Relaxed structures: amorphous Hf59Sc41 oxide

A learned potential made each cell by melting and quenching, and DFT then relaxed it at 0 K.

A cell of the glass, with its volume free (Hf21O63Sc14), relaxed in r2SCAN+rVV10:
98
Lattice="10.4503 0 0 0 10.4503 0 0 0 10.4503" pbc="T T T"
O 3.28 5.484 0.143
O 9.75 3.787 0.338
Hf 1.255 4.72 0.287
O 4.628 1.712 0.459
O 5.527 7.058 0.585
O 2.189 0.33 0.742
O 2.002 2.893 0.765
Sc 4.052 3.627 0.786
O 9.878 0.934 0.927
O 7.887 8.185 0.905
O 7.146 0.071 0.95
O 0.015 6.133 1.055
O 7.728 5.596 1.182
O 0.015 8.682 1.248
O 2.599 8.104 1.438
Sc 3.91 9.889 1.817
Sc 6.345 1.68 1.924
Sc 3.863 6.631 1.936
Hf 8.78 9.829 1.933
Hf 1.192 1.364 2.26
Sc 9.132 4.653 2.347
O 2.121 5.333 2.29
O 5.154 3.395 2.361
Hf 6.899 7.098 2.436
Hf 1.019 7.223 2.512
O 7.661 3.109 2.732
O 5.407 8.542 2.742
O 4.995 0.662 3.142
O 10.276 3.038 3.126
O 10.107 0.407 3.347
O 5.213 5.941 3.329
O 2.389 10.438 3.28
O 7.583 0.525 3.44
O 2.296 2.57 3.452
O 8.282 8.367 3.456
O 10.414 5.687 3.65
O 7.784 5.693 3.721
O 2.971 7.342 3.812
Hf 6.124 4.142 3.909
Hf 8.807 2.013 4.128
Sc 1.422 4.238 4.128
O 0.456 8.17 4.21
Sc 3.573 1.45 4.528
Hf 5.911 9.716 4.507
Sc 2.323 9.074 4.836
Sc 9.279 6.763 4.921
Sc 9.798 9.649 4.941
O 4.82 2.903 5.014
O 7.609 3.229 5.202
O 2.928 4.874 5.303
Hf 4.185 6.54 5.278
O 4.093 10.044 5.42
O 5.842 7.823 5.5
O 5.651 5.128 5.798
O 9.231 0.956 5.891
O 1.048 10.205 5.895
O 6.729 0.036 6.098
O 0.146 3.343 6.107
O 8.682 8.486 6.202
O 2.564 2.124 6.38
O 0.449 6.3 6.427
O 2.996 7.899 6.413
O 8.427 5.725 6.45
Hf 3.86 3.637 6.781
Hf 7.122 4.184 6.832
Hf 0.631 1.47 6.917
Sc 7.099 7.329 7.172
Hf 8.126 10.149 7.432
O 5.721 2.979 7.481
Hf 10.083 4.8 7.494
O 3.743 5.659 7.559
Hf 1.887 6.835 7.793
Sc 3.908 9.367 7.826
O 8.53 3.453 8.181
O 9.64 0.628 8.342
O 4.283 0.775 8.327
O 5.519 8.063 8.344
O 6.602 5.668 8.355
O 2.028 10.231 8.544
O 1.244 5.103 8.722
O 8.02 8.463 8.722
O 6.818 0.294 8.848
O 0.854 2.351 8.821
O 3.614 3.157 8.887
O 0.563 7.853 8.986
O 9.092 5.789 9.082
O 3.137 7.76 9.113
Hf 5.656 1.954 9.17
Hf 4.756 6.224 9.293
Hf 2.646 1.47 9.495
Hf 9.395 2.001 9.812
Hf 7.635 4.589 9.946
O 5.592 4.326 10.093
Sc 9.416 7.437 10.096
Hf 6.416 9.038 10.102
Sc 1.761 8.958 10.174
O 7.425 2.516 10.313
O 4.555 9.579 10.439

A cell of the glass, with its volume free (Hf21O63Sc14), relaxed in r2SCAN+rVV10:
98
Lattice="10.7347 0 0 0 10.7347 0 0 0 10.7347" pbc="T T T"
O 3.748 6.097 0.133
O 6.506 6.788 0.105
O 6.775 3.875 0.39
O 4.245 8.598 0.708
O 8.487 0.816 0.867
O 10.682 2.671 0.976
O 3.211 3.189 1.018
O 9.99 9.5 1.048
O 1.248 7.473 1.135
O 6.923 9.432 1.146
Sc 4.986 10.408 1.154
O 6.085 1.593 1.406
Hf 10.432 0.748 1.466
O 3.238 0.446 1.664
O 9.095 7.061 1.672
Sc 3.164 7.226 1.831
Hf 7.08 7.515 1.908
Hf 6.851 3.333 2.321
Sc 7.487 0.146 2.61
O 7.182 5.472 2.557
Sc 0.357 8.616 2.562
O 8.79 3.505 2.904
Sc 3.348 3.687 2.871
Sc 9.229 5.453 2.948
O 0.985 10.678 2.9
O 2.851 5.595 3.093
O 5.399 7.314 3.137
O 5.28 10.334 3.231
O 9.304 0.645 3.339
O 2.363 8.446 3.261
O 5.261 3.9 3.42
Hf 2.95 10.511 3.59
O 10.708 6.609 3.665
O 7.629 8.727 3.697
O 6.994 1.892 3.922
O 3.342 2.063 4.125
Sc 6.219 5.605 4.424
O 0.267 2.378 4.51
Sc 1.753 6.506 4.522
Hf 8.99 2.324 4.555
Hf 5.69 8.821 4.593
O 10.56 9.002 4.567
O 8.355 5.794 4.823
Sc 0.039 0.15 4.902
Sc 9.186 7.729 4.952
O 3.841 9.344 5.107
Sc 5.277 2.428 5.2
O 1.983 0.23 5.344
Hf 1.943 2.621 5.715
O 1.626 4.722 5.677
O 5.87 7.062 5.734
O 5.926 4.261 5.911
O 9.068 0.777 6.01
O 8.531 3.258 6.291
O 2.244 7.381 6.297
O 3.786 3.018 6.542
O 10.394 6.819 6.495
O 6.095 9.484 6.511
Sc 9.184 5.125 6.732
O 8.444 8.44 6.688
O 6.12 1.434 6.843
Hf 2.707 9.384 6.777
O 0.895 1.842 7.103
Hf 6.736 7.69 7.426
Hf 8.098 1.665 7.528
Hf 1.383 5.906 7.463
O 0.82 9.764 7.508
O 3.518 0.286 7.6
Hf 4.931 4.214 7.682
Hf 10.04 8.448 7.941
O 10.648 4.617 8.015
O 8.053 6.125 7.973
Hf 5.35 10.548 8.085
O 3.107 5.156 8.244
O 3.971 8.578 8.256
O 5.613 6.087 8.507
Hf 0.349 0.769 8.619
O 6.852 3.531 8.598
O 9.369 10.382 8.604
O 9.557 2.185 8.92
O 0.723 7.279 8.896
O 7.032 0.754 9.145
O 6.352 8.854 9.093
O 4.447 3.223 9.436
O 1.646 2.784 9.537
Hf 7.311 5.298 9.719
O 9.105 8.042 9.68
Hf 4.748 7.56 9.822
Hf 10.538 3.632 9.988
O 4.633 0.62 10.065
Hf 6.054 2.21 10.158
Hf 2.85 4.436 10.177
O 9.189 5.18 10.432
Sc 8.315 9.888 10.359
O 1.033 0.406 10.48
O 1.032 5.2 10.551
Sc 2.781 1.415 10.699
Hf 10.486 6.894 10.704

A cell of the glass, with its volume free (Hf21O66Sc16), relaxed in r2SCAN+rVV10:
103
Lattice="10.6985 0 0 0 10.6985 0 0 0 10.6985" pbc="T T T"
O 3.988 6.823 0.079
Hf 3.726 8.984 0.054
O 5.893 9.08 0.062
O 6.556 1.122 0.28
Hf 8.087 2.55 0.468
O 10.497 7.19 0.844
Sc 10.689 0.575 0.894
Hf 8.714 5.952 0.947
Hf 0.879 3.471 0.99
Sc 7.561 9.512 1.068
Hf 4.833 5.141 1.237
Hf 1.933 6.794 1.206
O 6.52 6.065 1.418
O 4.076 10.679 1.352
O 7.988 4.191 1.551
O 9.901 2.452 1.75
O 1.562 1.683 1.848
O 3.094 8.377 1.94
O 0.853 9.734 1.901
O 8.255 7.901 2.044
Hf 5.492 1.175 2.079
O 9.151 10.418 2.077
O 5.111 3.304 2.245
O 3.338 5.775 2.398
O 7.465 1.961 2.616
Hf 10.203 8.461 2.607
O 1.06 4.341 2.701
Sc 2.647 10.268 2.765
O 6.565 10.215 2.865
O 9.217 5.823 3.047
O 1.075 7.229 3.138
Sc 8.622 3.69 3.347
Sc 7.049 6.578 3.293
O 5.298 7.548 3.317
Sc 0.915 2.316 3.761
Hf 8.3 0.421 3.86
O 4.656 1.236 3.884
Sc 3.417 7.256 3.872
O 7.071 4.676 4.14
Sc 0.239 5.552 4.11
Hf 5.641 3.282 4.299
O 3.577 9.354 4.334
O 1.753 0.512 4.444
Sc 5.619 9.129 4.505
O 9.745 9.179 4.452
O 9.99 1.127 4.73
O 2.644 2.891 4.652
O 10.202 3.679 4.715
O 4.694 4.926 5.035
O 7.453 2.076 5.07
O 7.031 7.454 5.116
O 1.948 5.686 5.34
O 7.46 10.086 5.444
Hf 3.398 1.112 5.602
O 10.027 6.688 5.728
O 4.507 7.534 5.864
Sc 0.504 10.271 5.854
O 5.022 2.45 6.042
Hf 8.714 8.196 5.995
O 1.566 8.437 6.008
Hf 3.069 4.134 6.168
O 4.901 10.408 6.272
Sc 9.522 2.489 6.361
Hf 5.904 6.117 6.491
Hf 6.534 0.955 6.634
Hf 1.058 6.73 6.879
Hf 3.5 8.87 6.965
O 2.339 10.569 6.959
O 7.089 4.567 7.15
O 2.646 2.345 7.203
O 0.02 1.061 7.343
O 9.826 9.231 7.338
O 7.738 7.098 7.45
O 4.484 4.728 7.499
O 8.222 1.575 7.555
O 9.871 4.036 7.661
O 2.003 4.976 7.789
O 2.664 7.362 8.05
O 5.608 1.703 8.337
O 7.07 10.116 8.255
Hf 8.482 5.341 8.405
O 5.457 6.634 8.425
Hf 9.147 0.078 8.612
Hf 1.798 1.029 8.634
Sc 5.847 3.612 8.577
O 10.503 6.504 8.558
O 4.614 9.036 8.686
Sc 0.576 4.4 9.021
Hf 3.591 5.803 9.044
Sc 6.685 8.126 9.052
Sc 5.429 0.163 9.446
O 7.571 3.819 9.612
O 0.433 10.384 9.588
O 3.276 0.167 9.672
Sc 10.632 8.27 9.744
O 1.185 2.577 9.808
O 7.996 6.626 9.924
O 4.657 4.302 10.111
O 8.778 9.24 10.09
O 9.28 1.313 10.203
O 1.856 8.191 10.371
O 1.936 5.119 10.605
O 10.002 4.54 10.662

A cell of the glass, with its volume free (Hf21O63Sc14), relaxed in r2SCAN+rVV10:
98
Lattice="10.6646 0 0 0 10.6646 0 0 0 10.6646" pbc="T T T"
O 9.165 2.5 0.001
O 5.945 3.725 0.069
Hf 6.178 5.667 0.093
Sc 9.11 4.567 0.196
O 6.826 0.476 0.264
O 1.668 3.698 0.634
Sc 3.824 3.835 0.841
O 10.423 6.159 0.879
O 8.047 8.182 0.918
O 1.233 9.666 0.945
O 3.501 8.401 1.042
O 4.309 1.843 1.099
Hf 3.162 10.579 1.072
O 9.293 0.254 1.202
Hf 1.296 7.709 1.481
O 7.615 5.522 1.647
O 2.322 5.878 1.673
O 5.015 5.527 1.809
Hf 6.873 9.666 1.807
Sc 8.679 2.075 2.037
O 9.779 3.775 2.115
O 4.961 10.403 2.104
Hf 8.925 7.023 2.396
Hf 0.857 4.571 2.544
Sc 0.169 10.432 2.525
Sc 3.999 7.143 2.627
O 5.816 8.1 2.622
O 10.39 8.459 2.631
O 2.245 0.445 2.721
O 6.974 3.09 2.689
Hf 5.389 1.684 2.835
O 7.191 0.687 2.981
O 2.243 8.063 3.208
O 4.533 3.531 3.361
Hf 6.331 4.839 3.363
O 0.035 6.2 3.446
O 8.019 9.033 3.436
O 9.671 1.233 3.675
O 1.753 3.451 3.833
O 7.864 6.385 4.048
O 5.007 6.571 4.408
O 4.452 1.136 4.512
Hf 6.588 7.989 4.519
O 0.69 10.013 4.543
Sc 2.725 10.242 4.649
Hf 0.595 7.822 4.709
Hf 7.98 0.21 4.814
Hf 3.354 2.938 4.987
Hf 0.176 1.406 5.315
O 6.403 4.49 5.374
O 6.399 9.788 5.438
O 2.11 1.362 5.542
O 2.358 8.199 5.508
O 9.396 8.384 5.582
O 7.038 1.691 5.757
O 10.573 3.189 5.936
O 3.474 4.684 6.053
O 0.127 6.204 6.087
Sc 8.688 6.437 6.22
O 9.408 0.374 6.269
Hf 5.131 5.951 6.409
O 6.743 7.161 6.385
Sc 5.361 0.631 6.501
O 3.603 10.26 6.578
O 4.157 2.376 6.885
Sc 7.164 3.433 7.016
O 8.759 4.65 7.167
Hf 0.174 4.575 7.264
Sc 2.798 8.601 7.308
Hf 9.575 9.319 7.43
O 0.874 9.238 7.63
O 4.101 7.117 7.742
O 5.577 4.608 7.903
O 9.019 7.416 7.946
O 1.713 2.862 8.118
Hf 3.513 4.111 8.1
O 1.881 5.415 8.174
Sc 3.117 1.058 8.28
O 5.047 0.583 8.533
O 7.782 9.818 8.461
O 7.381 2.099 8.682
O 10.435 0.794 8.893
O 3.091 9.504 9.222
O 10.542 4.423 9.392
O 3.916 2.742 9.505
Hf 7.942 7.966 9.528
Sc 0.978 9.773 9.605
O 9.691 9.171 9.736
Sc 0.67 2.395 9.801
O 7.932 5.87 9.819
Sc 3.866 7.718 9.803
Hf 8.683 0.564 9.853
Hf 5.784 1.877 9.851
O 3.7 5.379 10.022
O 5.892 7.585 10.006
Hf 1.498 5.506 10.137
O 1.637 7.485 10.07
O 2.077 0.933 10.178

A cell of the glass, with its volume free (Hf21O63Sc14), relaxed in r2SCAN+rVV10:
98
Lattice="10.6768 0 0 0 10.6768 0 0 0 10.6768" pbc="T T T"
O 3.755 10.209 0.095
Hf 0.331 2.872 0.163
O 7.389 3.635 0.63
O 7.189 6.316 0.646
O 4.492 4.75 0.705
O 4.616 7.479 0.667
O 10.504 0.865 0.811
O 1.974 6.924 0.758
Hf 5.686 10.574 0.835
Sc 1.97 0.271 0.878
O 9.908 6.879 0.875
O 4.865 1.83 0.996
O 7.358 9.011 1.032
Hf 8.916 10.45 1.341
O 2.13 2.312 1.425
O 7.322 0.898 1.732
Hf 8.627 4.901 1.68
O 10.329 3.605 2.009
Sc 3.537 6.106 2.066
Hf 0.686 7.881 2.051
Sc 6.189 2.652 2.304
Sc 6.407 7.648 2.387
O 1.872 9.644 2.418
O 5.266 9.576 2.549
O 9.944 9.326 2.584
O 7.925 3.607 3.138
Hf 1.355 3.115 3.169
O 7.732 6.13 3.154
O 2.457 4.863 3.349
O 4.751 7.044 3.338
O 5.3 4.151 3.433
O 10.429 6.64 3.394
O 2.197 7.375 3.389
O 0.206 1.481 3.637
Sc 3.651 8.866 3.597
O 5.564 1.302 3.877
O 7.478 8.671 3.863
Sc 0.502 10.251 4.084
O 2.824 2.384 4.286
Sc 9.327 2.625 4.29
Hf 6.592 10.339 4.471
O 0.18 4.128 4.607
Hf 6.842 4.804 4.607
Sc 8.922 7.492 4.633
O 8.317 0.815 4.674
Hf 1.241 6.11 4.707
O 2.358 10.262 4.808
Sc 3.881 4.09 4.886
O 4.726 9.665 5.134
Hf 3.925 0.996 5.171
O 10.565 8.711 5.243
O 7.649 3.313 5.639
O 7.624 6.291 5.714
O 2.348 4.861 6.016
O 4.661 2.606 6.123
O 5.295 5.002 6.112
O 10.345 6.194 6.157
O 9.997 2.276 6.311
O 2.051 7.42 6.294
O 6.702 10.632 6.546
Hf 8.166 1.516 6.652
Sc 0.015 4.123 6.745
Sc 2.579 9.481 6.717
O 8.65 8.228 6.941
O 3.367 0.615 7.031
Hf 0.022 7.944 7.225
Hf 8.058 6.285 7.626
Hf 5.392 3.556 7.673
Hf 2.697 5.898 7.747
O 0.792 9.783 7.676
O 9.007 4.512 7.833
O 8.996 0.164 7.913
Sc 7.467 9.577 8.074
O 7.037 2.389 8.161
O 1.085 4.848 8.291
O 3.54 9.217 8.387
Sc 4.365 0.29 8.731
O 6.688 4.978 8.743
O 3.991 4.568 8.794
O 1.544 7.288 8.805
O 4.095 6.956 8.895
O 9.633 6.977 8.887
O 7.009 7.575 8.952
O 4.484 2.249 9.061
Hf 10.663 0.184 9.211
O 9.662 2.122 9.443
Hf 8.192 3.508 9.421
O 6.176 10.384 9.535
O 1.591 1.486 9.72
Sc 0.556 5.925 10.034
Hf 5.408 6.039 10.049
Hf 3.004 8.301 10.074
O 9.179 9.63 10.135
O 1.203 9.456 10.423
O 9.687 4.543 10.462
Hf 8.415 7.715 10.46
Hf 3.522 3.169 10.563
O 1.765 4.293 10.643

A cell of the glass, with its volume free (Hf21O66Sc16), relaxed in r2SCAN+rVV10:
103
Lattice="10.7448 0 0 0 10.7448 0 0 0 10.7448" pbc="T T T"
O 9.164 2.091 0.071
O 1.335 10.322 0.093
O 7.891 7.537 0.199
Hf 1.424 8.368 0.316
Sc 5.686 1.254 0.382
O 10.328 4.875 0.373
O 1.585 3.034 0.49
O 8.769 9.933 0.527
O 4.098 10.546 0.635
Sc 2.588 1.176 0.694
O 7.643 5.061 0.664
O 5.444 7.851 0.702
O 5.043 5.208 0.868
O 6.885 2.78 1.053
O 4.072 2.545 1.32
Sc 6.853 9.122 1.413
O 10.635 7.795 1.474
O 2.373 5.603 1.595
Sc 8.957 6.418 1.596
Sc 4.04 6.878 1.757
O 10.33 0.64 1.854
Hf 0.768 4.385 1.908
O 6.715 0.417 2.009
Hf 8.392 1.735 2.102
O 2.563 8.306 2.153
Sc 6.386 4.481 2.397
Sc 9.632 9.503 2.501
O 2.254 0.788 2.652
O 9.923 3.068 2.675
O 8.119 8.166 2.733
Sc 3.613 10.005 2.984
O 10.467 5.658 3.161
Sc 1.134 7.194 3.188
O 5.546 9.091 3.184
O 1.747 3.249 3.252
O 7.799 5.66 3.333
O 5.239 6.314 3.262
Sc 0.515 1.675 3.421
Sc 3.598 2.549 3.507
O 7.528 2.978 3.595
O 8.546 0.317 3.733
O 4.631 0.905 3.801
O 0.259 8.853 3.81
O 5.121 3.841 3.93
Sc 9.122 4.24 4.203
Hf 6.382 10.718 4.162
Hf 6.773 7.451 4.391
O 2.158 6.067 4.457
O 2.912 9.421 4.756
Sc 4.118 5.612 4.913
O 0.047 0.652 5.124
O 7.416 9.245 5.126
O 0.038 3.29 5.367
Hf 6.4 3.241 5.471
O 3.051 3.574 5.531
Hf 1.032 9.651 5.47
O 4.981 7.411 5.564
O 7.108 1.287 5.771
Hf 1.331 4.79 5.851
O 8.106 4.09 5.953
O 5.253 10.387 6.029
Hf 8.775 10.709 5.97
O 7.399 6.646 6.132
O 9.983 9.128 6.318
O 5.347 4.824 6.419
Hf 3.627 9.593 6.736
O 2.027 0.306 6.762
O 10.626 6.006 6.787
Hf 0.573 1.787 6.949
O 5.158 2.417 6.915
O 2.925 5.66 6.929
O 1.714 8.387 6.936
O 9.483 1.282 7.269
Sc 5.694 6.695 7.271
Sc 8.627 5.448 7.416
O 1.475 3.535 7.603
Hf 3.806 3.822 7.558
Hf 6.059 0.748 7.665
O 7.625 10.188 7.739
Hf 10.606 7.875 7.775
O 4.083 8.109 8.02
O 8.818 7.284 8.402
O 4.409 10.613 8.472
Sc 2.726 6.69 8.644
O 9.414 3.936 8.683
O 7.082 5.057 8.799
O 6.279 7.831 8.96
O 0.564 1.677 9.124
O 4.496 5.469 9.07
O 10.04 9.583 9.059
O 6.639 1.972 9.299
O 3.786 2.796 9.358
O 0.925 7.402 9.402
Hf 8.085 8.962 9.377
Hf 0.472 3.723 9.559
O 2.029 5.001 9.594
Hf 4.71 9.056 9.804
Hf 7.86 3.448 9.968
Hf 6.356 6.233 10.308
O 6.439 10.082 10.265
Hf 10.261 0.4 10.377
O 3.228 7.742 10.441
Hf 3.494 4.172 10.735
